Relaxed structures: R3m Sb2TeSe2(0001) on Pnma GeS(001)

5 cells of Sb2TeSe2(0001) on 2 of GeS(001), with [10-10] along [010]; the film is strained by +2.3% and +1.1% in the plane and −1.6% along its normal. The learned potential PET-MAD placed the film on the substrate, for up to three pairs of terminations. DFT then relaxed up to 6 Å on each side of the interface, with the rest of the substrate held and the rest of the film rigid, and the same atoms of each slab alone.

The interface (40 Ge, 40 S, 30 Sb, 30 Se and 15 Te atoms), relaxed in r2SCAN+rVV10:
155
Lattice="-7.2042 0 0 -3.6021 -10.5188 0 0 0 64.8" pbc="T T F"
Ge -8.098 -10.05 6.7
Ge -4.496 -10.05 6.7
S -9.899 -9.042 7.97
S -6.296 -9.042 7.97
S -4.5 -1.595 7.984
S -0.897 -1.595 7.984
Ge -6.305 -6.6 8.459
Ge -2.703 -6.6 8.459
Ge -6.301 -1.268 9.579
Ge -2.699 -1.268 9.579
S -8.106 -6.887 10.037
S -4.504 -6.887 10.037
S -6.302 -3.631 10.162
S -2.7 -3.631 10.162
Ge -8.098 -9.257 10.767
Ge -4.496 -9.257 10.767
Ge -8.101 -3.939 11.755
Ge -4.499 -3.939 11.755
S -9.898 -8.911 12.353
S -6.296 -8.911 12.353
S -4.503 -1.595 12.462
S -0.9 -1.595 12.462
Ge -6.304 -6.559 13.011
Ge -2.702 -6.559 13.011
Ge -6.304 -1.299 14.057
Ge -2.702 -1.299 14.057
S -8.105 -6.854 14.606
S -4.503 -6.854 14.606
S -6.304 -3.664 14.666
S -2.702 -3.664 14.666
Ge -8.105 -9.219 15.215
Ge -4.503 -9.219 15.215
Ge -8.105 -3.96 16.262
Ge -4.503 -3.96 16.262
S -9.906 -8.924 16.81
S -6.304 -8.924 16.81
S -4.503 -1.595 16.871
S -0.9 -1.595 16.871
Ge -6.304 -6.559 17.42
Ge -2.702 -6.559 17.42
Ge -6.304 -1.299 18.466
Ge -2.702 -1.299 18.466
S -8.105 -6.854 19.015
S -4.503 -6.854 19.015
S -6.304 -3.664 19.076
S -2.702 -3.664 19.076
Ge -8.105 -9.219 19.625
Ge -4.503 -9.219 19.625
Ge -8.105 -3.96 20.671
Ge -4.503 -3.96 20.671
S -9.906 -8.924 21.22
S -6.304 -8.924 21.22
S -4.503 -1.595 21.281
S -0.9 -1.595 21.281
Ge -6.304 -6.559 21.829
Ge -2.702 -6.559 21.829
Ge -6.304 -1.299 22.876
Ge -2.702 -1.299 22.876
S -8.103 -6.854 23.425
S -4.503 -6.854 23.425
S -6.3 -3.653 23.531
S -2.699 -3.648 23.505
Ge -8.107 -9.198 24.129
Ge -4.496 -9.199 24.129
Ge -8.109 -3.992 25.101
Ge -4.492 -3.994 25.099
S -9.903 -8.889 25.729
S -6.301 -8.91 25.731
S -4.483 -1.59 25.779
S -0.906 -1.587 25.773
Ge -6.298 -6.554 26.294
Ge -2.697 -6.524 26.293
Ge -6.299 -1.381 27.363
Ge -2.692 -1.327 27.369
S -6.3 -3.811 27.61
S -2.687 -3.789 27.843
S -8.108 -6.867 27.909
S -4.488 -6.867 27.907
Ge -8.028 -4.739 29.046
Ge -4.559 -4.732 29.04
Te -9.87 -9.444 31.687
Te -6.282 -7.329 31.68
Te -6.283 -3.104 31.724
Te -2.682 -1.048 31.683
Te -2.694 -5.275 31.759
Sb -5.08 -9.443 33.417
Sb -5.087 -1.018 33.443
Sb -8.666 -7.37 33.47
Sb -5.104 -5.253 33.469
Sb -1.487 -3.111 33.478
Se -3.907 -7.352 35.244
Se -7.51 -1.03 35.234
Se -7.488 -9.44 35.262
Se -7.521 -5.241 35.271
Se -3.904 -3.131 35.266
Sb -9.927 -9.445 37.063
Sb -6.325 -7.341 37.063
Sb -2.723 -5.237 37.063
Sb -6.325 -3.133 37.063
Sb -2.723 -1.03 37.063
Se -5.125 -9.447 38.538
Se -8.727 -7.343 38.538
Se -5.125 -5.24 38.538
Se -1.523 -3.136 38.538
Se -5.125 -1.032 38.538
Te -7.505 -9.442 41.489
Te -3.903 -7.339 41.489
Te -7.505 -5.235 41.489
Te -3.903 -3.131 41.489
Te -7.505 -1.027 41.489
Sb -9.914 -9.443 43.229
Sb -6.312 -7.339 43.229
Sb -2.71 -5.236 43.229
Sb -6.312 -3.132 43.229
Sb -2.71 -1.028 43.229
Se -5.114 -9.445 45.045
Se -8.716 -7.341 45.045
Se -5.114 -5.237 45.045
Se -1.512 -3.134 45.045
Se -5.114 -1.03 45.045
Sb -7.526 -9.445 46.821
Sb -3.924 -7.341 46.821
Sb -7.526 -5.237 46.821
Sb -3.924 -3.133 46.821
Sb -7.526 -1.03 46.821
Se -9.928 -9.447 48.295
Se -6.326 -7.343 48.295
Se -2.724 -5.24 48.295
Se -6.326 -3.136 48.295
Se -2.724 -1.032 48.295
Te -5.103 -9.442 51.247
Te -8.706 -7.339 51.247
Te -5.103 -5.235 51.247
Te -1.501 -3.131 51.247
Te -5.103 -1.027 51.247
Sb -7.513 -9.443 52.986
Sb -3.911 -7.339 52.986
Sb -7.513 -5.236 52.986
Sb -3.911 -3.132 52.986
Sb -7.513 -1.028 52.986
Se -9.921 -9.444 54.799
Se -6.319 -7.34 54.799
Se -2.717 -5.236 54.799
Se -6.319 -3.132 54.799
Se -2.717 -1.029 54.799
Sb -5.138 -9.448 56.601
Sb -8.741 -7.344 56.601
Sb -5.138 -5.24 56.601
Sb -1.536 -3.136 56.601
Sb -5.138 -1.033 56.601
Se -7.539 -9.449 58.06
Se -3.937 -7.345 58.06
Se -7.539 -5.242 58.06
Se -3.937 -3.138 58.06
Se -7.539 -1.034 58.06

The strained slab of R3m Sb2TeSe2(0001) alone (30 Sb, 30 Se and 15 Te atoms), relaxed in r2SCAN+rVV10:
75
Lattice="-7.2042 0 0 -3.6021 -10.5188 0 0 0 40.32" pbc="T T F"
Te -9.881 -9.456 6.986
Te -6.279 -7.351 6.983
Te -2.679 -5.25 6.982
Te -6.28 -3.146 6.982
Te -2.676 -1.043 6.985
Sb -5.089 -9.454 8.723
Sb -8.689 -7.349 8.723
Sb -5.088 -5.247 8.723
Sb -1.486 -3.147 8.723
Sb -5.087 -1.042 8.722
Se -7.5 -9.457 10.522
Se -3.897 -7.353 10.522
Se -7.499 -5.25 10.524
Se -3.897 -3.146 10.523
Se -7.5 -1.043 10.521
Sb -9.921 -9.456 12.326
Sb -6.318 -7.353 12.326
Sb -2.716 -5.249 12.326
Sb -6.319 -3.145 12.326
Sb -2.716 -1.041 12.326
Se -5.119 -9.459 13.8
Se -8.721 -7.355 13.8
Se -5.119 -5.251 13.8
Se -1.517 -3.148 13.8
Se -5.119 -1.044 13.8
Te -7.498 -9.454 16.752
Te -3.896 -7.35 16.752
Te -7.498 -5.247 16.752
Te -3.896 -3.143 16.752
Te -7.498 -1.039 16.752
Sb -9.908 -9.455 18.491
Sb -6.306 -7.351 18.491
Sb -2.704 -5.247 18.491
Sb -6.306 -3.143 18.491
Sb -2.704 -1.04 18.491
Se -5.108 -9.457 20.308
Se -8.71 -7.353 20.308
Se -5.108 -5.249 20.308
Se -1.506 -3.146 20.308
Se -5.108 -1.042 20.308
Sb -7.519 -9.456 22.084
Sb -3.917 -7.353 22.084
Sb -7.519 -5.249 22.084
Sb -3.917 -3.145 22.084
Sb -7.519 -1.041 22.084
Se -9.922 -9.459 23.558
Se -6.32 -7.355 23.558
Se -2.718 -5.251 23.558
Se -6.32 -3.148 23.558
Se -2.718 -1.044 23.558
Te -5.097 -9.454 26.51
Te -8.699 -7.35 26.51
Te -5.097 -5.247 26.51
Te -1.495 -3.143 26.51
Te -5.097 -1.039 26.51
Sb -7.506 -9.455 28.249
Sb -3.904 -7.351 28.249
Sb -7.506 -5.247 28.249
Sb -3.904 -3.143 28.249
Sb -7.506 -1.04 28.249
Se -9.915 -9.455 30.062
Se -6.313 -7.352 30.062
Se -2.711 -5.248 30.062
Se -6.313 -3.144 30.062
Se -2.711 -1.04 30.062
Sb -5.132 -9.46 31.864
Sb -8.734 -7.356 31.864
Sb -5.132 -5.252 31.864
Sb -1.53 -3.148 31.864
Sb -5.132 -1.044 31.864
Se -7.532 -9.461 33.323
Se -3.93 -7.357 33.323
Se -7.532 -5.253 33.323
Se -3.93 -3.15 33.323
Se -7.532 -1.046 33.323
